Relaxed crystal structures

Ga2SiO5 (P-1), relaxed in PBE0:
{"group": "P-1", "cell": {"a": 7.314, "b": 8.053, "c": 5.793, "alpha": 89.96, "beta": 101.05, "gamma": 105.87}, "sites": [["Ga", "2i", 0.3334, 0.7045, 0.461], ["Ga", "2i", 0.3001, 0.6998, 0.9519], ["Ga", "2i", 0.1027, 0.3828, 0.6393], ["Ga", "2i", 0.1194, 0.9257, 0.174], ["Si", "2i", 0.296, 0.0638, 0.7099], ["Si", "2i", 0.289, 0.3324, 0.1875], ["O", "2i", 0.1116, 0.1538, 0.1305], ["O", "2i", 0.1273, 0.6906, 0.1859], ["O", "2i", 0.275, 0.4519, 0.9612], ["O", "2i", 0.2854, 0.9398, 0.9323], ["O", "2i", 0.1113, 0.1471, 0.6687], ["O", "2i", 0.1255, 0.6285, 0.6406], ["O", "2i", 0.2831, 0.4414, 0.4214], ["O", "2i", 0.2944, 0.9507, 0.4778], ["O", "2i", 0.4939, 0.2777, 0.2404], ["O", "2i", 0.4947, 0.2263, 0.7566]]}

Ga2SiO5 (P21/m), relaxed in r2SCAN:
{"group": "P2_1/m", "cell": {"a": 8.206, "b": 5.862, "c": 7.285, "beta": 105.99}, "sites": [["Ga", "4f", 0.7031, -0.0048, 0.3148], ["Ga", "2e", 0.3947, 0.75, 0.1348], ["Ga", "2e", 0.947, 0.25, 0.1451], ["Si", "2e", 0.0645, 0.75, 0.3031], ["Si", "2e", 0.3327, 0.25, 0.2904], ["O", "2e", 0.1611, 0.25, 0.1204], ["O", "2e", 0.7009, 0.25, 0.1347], ["O", "2e", 0.1545, 0.75, 0.1285], ["O", "2e", 0.6269, 0.75, 0.1416], ["O", "4f", 0.4498, 0.0258, 0.2826], ["O", "4f", 0.9458, 0.9758, 0.2904], ["O", "2e", 0.2772, 0.25, 0.4923], ["O", "2e", 0.2219, 0.75, 0.5009]]}
